Relaxed point defects in Gd2Si2O7 (P21/c)

Each is one defect in a periodic cell, named by the atoms that it adds and removes. Nearby atoms may have rearranged, and its site needn't be the most stable one. Unless it was free, the lattice is the bulk crystal's, which may come from another functional.

One interstitial O atom (Gd8O29Si8), relaxed in r2SCAN with the lattice free:
45
Lattice="6.6011 -0.0633 0.0511 -0.0634 6.6915 0.1693 9.3074 13.597 12.5429" pbc="T T T"
O 3.684 1.348 0.47
O 1.19 3.13 0.587
O 5.136 5.834 0.646
Si 2.122 4.378 1.113
Si 4.57 7.02 1.564
Gd 5.695 3.901 1.668
O 7.679 5.32 1.894
Gd 1.493 7.693 1.943
O 3.364 3.909 2.022
O 5.773 7.891 2.207
O 3.554 6.606 2.747
O 6.896 9.447 3.401
O 5.479 4.975 4.201
O 7.686 10.292 4.269
Gd 9.796 4.699 4.378
O 7.947 7.33 4.37
O 3.592 9.053 4.471
Gd 5.589 7.695 4.675
Si 9.171 7.947 5.226
Si 6.458 10.814 5.266
O 10.161 6.712 5.692
O 5.922 9.522 6.028
O 7.445 11.747 6.168
O 8.598 8.654 6.618
O 10.066 10.886 6.872
O 5.947 13.675 7.116
Si 9.479 9.599 7.643
Si 6.92 12.433 7.567
Gd 10.503 12.767 8.113
Gd 6.36 8.996 8.293
O 12.558 11.299 8.354
O 8.149 12.955 8.461
O 10.54 15.359 8.566
O 8.462 10.024 8.833
O 12.042 13.437 9.952
O 9.912 12.011 10.452
Gd 14.131 12.35 10.711
O 12.274 16.222 10.72
O 14.44 14.635 10.81
Gd 9.913 16.143 10.873
Si 11.041 12.979 11.142
Si 13.489 15.67 11.608
O 10.423 14.205 11.97
O 14.492 16.908 12.014
O 11.961 18.753 12.28
